Relaxed structures from a DFT study of the aqueous cleavage of the Si-O bond of Si(CH3)2(OH)-OSiH3 (a cluster model of a low-k organosilicate) by H3PO4; 3 further explicit waters

They can include metastable forms and fragments. Learned potentials proposed many of the starting structures.

The reactants' complex (2 C, 19 H, 9 O, 1 P and 2 Si atoms, singlet), relaxed in B3LYP-D4 in a continuum of water:
33
pbc="F F F"
C 3.432 0.556 1.267
Si 1.702 0.035 0.881
C 1.081 -1.435 1.813
O 0.718 1.352 1.119
O 1.587 -0.349 -0.755
Si 2.546 -0.152 -2.101
O -3.348 -0.012 -1.525
P -1.933 0.407 -1.046
O -0.999 -0.792 -1.497
O -1.608 1.651 -1.933
O -1.8 0.676 0.421
O 0.383 3.044 -1.07
O -4.441 -1.828 -0.113
O -2.896 -1.263 2.04
H 3.524 0.808 2.336
H 3.722 1.444 0.681
H 4.144 -0.255 1.044
H 1.722 -2.311 1.624
H 0.054 -1.687 1.503
H 1.075 -1.236 2.896
H -0.249 1.166 1.009
H 1.774 -0.657 -3.257
H 3.8 -0.923 -1.94
H 2.865 1.284 -2.287
H -3.801 -0.772 -0.985
H -0.05 -0.704 -1.218
H -0.807 2.213 -1.624
H 1.148 3.017 -1.666
H 0.658 2.541 -0.267
H -3.94 -1.729 0.742
H -4.236 -2.721 -0.433
H -3.369 -0.849 2.779
H -2.458 -0.52 1.562

The products' complex (2 C, 19 H, 9 O, 1 P and 2 Si atoms, singlet), relaxed in B3LYP-D4 in a continuum of water:
33
pbc="F F F"
C -1.465 1.346 0.944
Si 0.334 1.264 1.35
C 1.073 2.796 2.056
O 0.679 -0.001 2.363
O -1.728 -0.902 -2.068
Si -3.125 -1.696 -1.68
O 3.051 -0.633 -0.57
P 1.601 -0.237 -0.991
O 1.806 0.317 -2.433
O 0.612 -1.359 -0.907
O 1.169 0.977 -0.098
O -0.412 -2.29 1.467
O -0.379 0.792 -3.692
O 3.276 -0.928 1.983
H -1.654 2.119 0.183
H -2.052 1.594 1.843
H -1.823 0.382 0.552
H 0.569 3.068 2.998
H 0.963 3.637 1.352
H 2.145 2.654 2.263
H 0.214 -0.86 2.165
H -3.097 -3.102 -2.157
H -4.227 -0.967 -2.349
H -3.333 -1.699 -0.209
H 3.183 -0.797 0.433
H -0.88 -1.13 -1.597
H 0.943 0.531 -2.951
H -0.093 -2.073 0.56
H -1.379 -2.268 1.408
H -0.668 1.71 -3.567
H -1.025 0.239 -3.185
H 2.382 -0.628 2.277
H 3.34 -1.856 2.258

An intermediate (2 C, 19 H, 9 O, 1 P and 2 Si atoms, singlet), relaxed in B3LYP-D4 in a continuum of water:
33
pbc="F F F"
C 0.18 -0.359 -1.719
Si 1.037 0.005 -0.098
C 2.852 -0.351 0.172
O 0.075 0.288 1.321
O 1.12 1.77 -0.345
Si 2.25 2.947 -0.426
O 0.737 -4.076 1.778
P 0.011 -2.847 1.357
O -0.336 -1.948 2.637
O -1.4 -3.321 0.769
O 0.689 -1.939 0.345
O -1.496 2.53 -0.826
O -2.42 0.711 0.694
O -3.115 -1.528 -0.42
H 0.319 0.453 -2.448
H -0.901 -0.484 -1.551
H 0.551 -1.3 -2.151
H 3.517 0.429 -0.228
H 3.05 -0.443 1.253
H 3.129 -1.309 -0.293
H 0.24 1.173 1.684
H 1.559 4.243 -0.648
H 3.041 3.041 0.83
H 3.201 2.724 -1.548
H -4.034 -1.805 -0.265
H -0.236 -0.991 2.383
H -1.963 -2.619 0.356
H -0.531 2.328 -0.717
H -2.187 1.453 0.009
H -1.675 2.426 -1.774
H -1.507 0.456 1.052
H -2.998 -1.546 -1.385
H -2.757 -0.112 0.203
